Relaxed structures: Pm-3m Ti3AlN(110) on Pa-3 MgTe2(110)

3 cells of Ti3AlN(110) on 1 of MgTe2(110), with [1-11] along [001]; the film is strained by −1.1% and −1.1% in the plane and +1.1% along its normal. The learned potential PET-MAD placed the film on the substrate, for up to three pairs of terminations. DFT then relaxed up to 6 Å on each side of the interface, with the rest of the substrate held and the rest of the film rigid, and the same atoms of each slab alone.

The interface (12 Al, 18 Mg, 12 N, 36 Te and 36 Ti atoms), relaxed in r2SCAN+rVV10:
114
Lattice="7.0431 0 0 0 9.9604 0 0 0 48" pbc="T T F"
Te 4.68 4.923 7.264
Te 4.367 8.888 8.338
Te 2.595 1.087 8.418
Mg 7.023 5.008 8.81
Mg 6.939 0.112 8.897
Te 2.855 5.048 9.367
Te 6.169 2.602 9.899
Mg 3.574 7.519 10.838
Mg 3.378 2.477 10.888
Te 0.875 8.564 11.018
Te 6.234 6.386 11.097
Te 0.774 2.488 12.151
Te 4.297 0.016 12.296
Mg 0 0 13.445
Te 4.319 3.852 13.445
Mg 0 4.98 13.445
Te 2.724 6.108 13.445
Te 2.724 0 14.573
Te 6.246 7.47 14.808
Te 6.246 1.362 15.936
Mg 3.522 2.49 15.936
Te 0.797 3.618 15.936
Mg 3.522 7.47 15.936
Te 0.797 7.47 17.064
Te 4.319 4.98 17.298
Mg 0 0 18.426
Te 2.724 1.128 18.426
Mg 0 4.98 18.426
Te 4.319 8.832 18.426
Te 2.724 4.98 19.554
Te 6.246 2.49 19.788
Mg 3.522 2.49 20.916
Te 6.246 6.342 20.916
Mg 3.522 7.47 20.916
Te 0.797 8.598 20.916
Te 0.797 2.49 22.044
Te 4.319 0 22.278
Mg 0 0 23.406
Te 4.319 3.852 23.406
Mg 0 4.98 23.406
Te 2.724 6.108 23.406
Te 2.802 9.952 24.611
Te 6.346 7.453 24.814
Te 0.939 3.658 25.768
Mg 3.727 7.368 25.768
Te 6.339 1.434 25.882
Mg 3.661 2.565 25.926
Mg 6.77 6.029 27.097
Te 4.093 4.956 27.67
Te 1.885 7.911 27.949
Mg 0.501 0.295 28.194
Te 3.292 1.567 28.809
Te 5.424 8.364 28.848
Te 0.28 4.351 29.415
Ti 5.141 5.919 30.171
Ti 3.12 4.074 30.337
Ti 3.066 8.985 30.304
Ti 5.616 0.698 30.434
Ti 1.044 1.987 30.409
Ti 0.737 7.254 30.479
Ti 5.717 3.332 31.64
N 4.442 4.908 31.746
N 2.042 8.191 31.804
Al 3.301 1.573 31.945
N 6.8 1.604 31.861
Al 5.556 8.227 31.894
Al 1.026 4.934 32.041
Ti 3.224 6.538 32.015
Ti 0.825 9.813 32.032
Ti 5.732 5.754 33.235
Ti 0.993 2.476 33.319
Ti 3.439 4.019 33.327
Ti 3.27 9.086 33.327
Ti 5.583 0.914 33.36
Ti 0.97 7.434 33.404
N 2.161 3.29 34.809
Al 5.687 3.3 34.794
Ti 1.024 4.965 34.845
Al 3.333 6.591 34.797
N 6.809 6.578 34.821
Ti 5.673 8.273 34.791
Al 0.95 9.925 34.809
N 4.479 9.913 34.809
Ti 3.291 1.605 34.885
Ti 5.668 0.791 36.285
Ti 0.965 2.447 36.291
Ti 3.32 4.112 36.285
Ti 5.661 5.767 36.291
Ti 0.972 7.432 36.285
Ti 3.313 9.087 36.291
Ti 5.661 3.278 37.68
Ti 3.313 6.598 37.68
Ti 0.966 9.918 37.68
Al 3.314 1.615 37.765
N 6.835 1.616 37.769
Al 0.966 4.935 37.765
N 4.487 4.936 37.769
N 2.139 8.257 37.769
Al 5.661 8.255 37.765
Ti 5.69 0.811 39.291
Ti 0.932 2.42 39.291
Ti 3.343 4.131 39.291
Ti 5.628 5.74 39.291
Ti 0.995 7.452 39.291
Ti 3.28 9.061 39.291
Al 5.659 3.275 40.51
Al 3.311 6.595 40.51
Al 0.963 9.915 40.51
N 2.141 3.269 40.617
N 6.837 6.589 40.617
N 4.489 9.909 40.617
Ti 3.313 1.613 40.818
Ti 0.965 4.933 40.818
Ti 5.66 8.253 40.818

The strained slab of Pm-3m Ti3AlN(110) alone (12 Al, 12 N and 36 Ti atoms), relaxed in r2SCAN+rVV10:
60
Lattice="7.0431 0 0 0 9.9604 0 0 0 24" pbc="T T F"
Ti 5.406 0.796 6.841
Ti 0.673 2.393 6.846
Ti 3.058 4.116 6.841
Ti 5.369 5.713 6.846
Ti 0.711 7.436 6.841
Ti 3.021 9.033 6.846
Al 3.037 1.592 8.137
Al 0.69 4.912 8.137
Al 5.385 8.232 8.137
N 6.558 1.591 8.218
N 4.21 4.912 8.218
N 1.863 8.232 8.218
Ti 5.385 3.252 8.355
Ti 3.037 6.572 8.355
Ti 0.69 9.893 8.355
Ti 5.378 0.769 9.697
Ti 0.689 2.41 9.702
Ti 3.03 4.089 9.697
Ti 5.384 5.73 9.702
Ti 0.683 7.409 9.697
Ti 3.037 9.05 9.702
Ti 3.036 1.591 11.178
N 1.861 3.25 11.16
Al 5.383 3.251 11.156
Ti 0.689 4.911 11.178
Al 3.035 6.571 11.156
N 6.557 6.57 11.16
Ti 5.384 8.231 11.178
Al 0.688 9.891 11.156
N 4.209 9.89 11.16
Ti 5.388 0.765 12.633
Ti 0.686 2.421 12.639
Ti 3.041 4.085 12.633
Ti 5.381 5.741 12.639
Ti 0.693 7.405 12.633
Ti 3.033 9.061 12.639
Ti 5.381 3.251 14.027
Ti 3.034 6.571 14.027
Ti 0.686 9.892 14.027
Al 3.034 1.588 14.113
N 6.555 1.59 14.117
Al 0.686 4.908 14.113
N 4.207 4.91 14.117
N 1.86 8.23 14.117
Al 5.382 8.228 14.113
Ti 5.411 0.785 15.639
Ti 0.653 2.394 15.639
Ti 3.063 4.105 15.639
Ti 5.348 5.714 15.639
Ti 0.716 7.425 15.639
Ti 3.001 9.034 15.639
Al 5.379 3.249 16.858
Al 3.031 6.569 16.858
Al 0.684 9.889 16.858
N 1.862 3.243 16.965
N 6.557 6.563 16.965
N 4.209 9.883 16.965
Ti 3.033 1.586 17.166
Ti 0.685 4.906 17.166
Ti 5.381 8.227 17.166

The interface (12 Al, 18 Mg, 12 N, 36 Te and 36 Ti atoms), relaxed in r2SCAN+rVV10:
114
Lattice="7.0431 0 0 0 9.9604 0 0 0 48" pbc="T T F"
Te 4.68 4.923 6.907
Te 4.367 8.888 7.981
Te 2.595 1.087 8.062
Mg 6.939 0.112 8.54
Mg 7.023 5.008 8.454
Te 2.855 5.048 9.01
Te 6.169 2.602 9.543
Mg 3.378 2.477 10.532
Mg 3.574 7.519 10.481
Te 6.234 6.386 10.741
Te 0.875 8.564 10.662
Te 0.774 2.488 11.794
Te 4.297 0.016 11.939
Mg 0 0 13.089
Te 4.319 3.852 13.089
Mg 0 4.98 13.089
Te 2.724 6.108 13.089
Te 2.724 0 14.217
Te 6.246 7.47 14.451
Te 6.246 1.362 15.579
Mg 3.522 2.49 15.579
Te 0.797 3.618 15.579
Mg 3.522 7.47 15.579
Te 0.797 7.47 16.707
Te 4.319 4.98 16.941
Mg 0 0 18.069
Te 2.724 1.128 18.069
Mg 0 4.98 18.069
Te 4.319 8.832 18.069
Te 2.724 4.98 19.197
Te 6.246 2.49 19.431
Mg 3.522 2.49 20.559
Te 6.246 6.342 20.559
Mg 3.522 7.47 20.559
Te 0.797 8.598 20.559
Te 0.797 2.49 21.687
Te 4.319 0 21.921
Mg 0 0 23.049
Te 4.319 3.852 23.049
Mg 0 4.98 23.049
Te 2.724 6.108 23.049
Te 2.74 0.027 24.199
Te 6.315 7.459 24.529
Mg 3.673 7.547 25.313
Te 1.033 3.701 25.378
Te 6.468 1.427 25.583
Mg 3.66 2.404 25.553
Mg 6.978 6.031 26.761
Te 2.143 7.51 27.676
Mg 0.759 0.247 27.874
Te 3.701 1.073 28.238
Te 4.926 4.92 28.324
Te 0.969 2.996 29
Te 5.911 8.488 28.999
Ti 5.296 2.709 29.927
Ti 0.241 5.878 29.909
Ti 2.976 8.886 30.012
Ti 2.684 1.69 30.9
N 1.642 9.914 31.113
N 3.894 3.278 31.245
Ti 4.905 5.055 31.162
Al 5.1 0.056 31.404
Al 2.584 6.6 31.428
N 6.236 6.61 31.353
Ti 0.382 8.342 31.397
Al 0.279 3.463 31.526
Ti 0.463 0.94 32.58
Ti 2.646 4.096 32.634
Ti 4.966 7.458 32.638
Ti 5.074 2.485 32.791
Ti 2.773 9.221 32.805
Ti 0.302 5.789 32.906
Al 2.785 1.623 34.191
N 6.345 1.591 34.188
N 1.645 4.903 34.223
Al 5.103 4.93 34.209
N 3.975 8.249 34.211
Al 0.454 8.27 34.211
Ti 5.171 9.907 34.232
Ti 0.415 3.283 34.319
Ti 2.755 6.606 34.269
Ti 0.488 0.751 35.687
Ti 5.179 2.411 35.695
Ti 2.835 4.071 35.687
Ti 0.484 5.731 35.695
Ti 5.183 7.391 35.687
Ti 2.832 9.051 35.695
Ti 2.787 1.613 37.102
Ti 5.135 4.933 37.102
Ti 0.439 8.253 37.102
N 3.995 3.249 37.164
Al 0.427 3.284 37.15
Al 2.774 6.604 37.15
N 6.343 6.569 37.164
N 1.648 9.889 37.164
Al 5.122 9.924 37.15
Ti 0.353 0.847 38.506
Ti 2.701 4.167 38.506
Ti 5.048 7.488 38.506
Ti 5.043 2.514 38.779
Ti 0.348 5.834 38.779
Ti 2.695 9.154 38.779
Al 2.679 1.693 39.918
Al 5.027 5.013 39.918
Al 0.332 8.333 39.918
Ti 5.055 0.012 40.044
Ti 0.359 3.332 40.044
Ti 2.707 6.653 40.044
N 6.269 1.642 40.171
N 1.573 4.962 40.171
N 3.921 8.282 40.171
Ti 0.536 0.716 41.171
Ti 2.884 4.036 41.171
Ti 5.231 7.356 41.171

The strained slab of Pm-3m Ti3AlN(110) alone (12 Al, 12 N and 36 Ti atoms), relaxed in r2SCAN+rVV10:
60
Lattice="7.0431 0 0 0 9.9604 0 0 0 24" pbc="T T F"
Ti 5.166 2.439 6.485
Ti 0.471 5.758 6.485
Ti 2.819 9.078 6.485
N 1.518 0.039 7.485
N 3.866 3.359 7.485
N 6.214 6.679 7.485
Al 4.976 0.087 7.731
Ti 2.674 1.712 7.679
Al 0.279 3.407 7.731
Ti 5.02 5.034 7.679
Al 2.628 6.727 7.731
Ti 0.327 8.352 7.68
Ti 0.313 0.892 8.905
Ti 2.66 4.211 8.905
Ti 5.009 7.533 8.905
Ti 5.001 2.562 9.183
Ti 0.305 5.881 9.183
Ti 2.654 9.202 9.182
N 6.316 1.63 10.507
Al 2.746 1.664 10.507
N 1.621 4.95 10.507
Al 5.094 4.984 10.507
Al 0.399 8.304 10.507
N 3.968 8.27 10.507
Ti 0.416 3.311 10.582
Ti 2.764 6.631 10.581
Ti 5.112 9.951 10.582
Ti 0.472 0.783 11.995
Ti 5.164 2.443 12.003
Ti 2.82 4.104 11.995
Ti 0.469 5.763 12.003
Ti 5.168 7.424 11.995
Ti 2.817 9.084 12.003
Ti 2.772 1.645 13.41
Ti 5.119 4.966 13.41
Ti 0.424 8.286 13.41
Al 0.411 3.316 13.459
N 3.98 3.281 13.472
Al 2.759 6.636 13.459
N 6.328 6.601 13.472
N 1.632 9.922 13.472
Al 5.107 9.957 13.459
Ti 0.338 0.88 14.815
Ti 2.686 4.2 14.815
Ti 5.033 7.52 14.815
Ti 5.028 2.546 15.087
Ti 0.332 5.867 15.087
Ti 2.68 9.187 15.087
Al 2.664 1.726 16.226
Al 5.012 5.046 16.226
Al 0.317 8.366 16.226
Ti 5.039 0.045 16.352
Ti 0.344 3.365 16.352
Ti 2.692 6.685 16.352
N 6.253 1.674 16.479
N 1.558 4.995 16.479
N 3.906 8.315 16.479
Ti 0.521 0.749 17.479
Ti 2.869 4.069 17.479
Ti 5.216 7.389 17.479
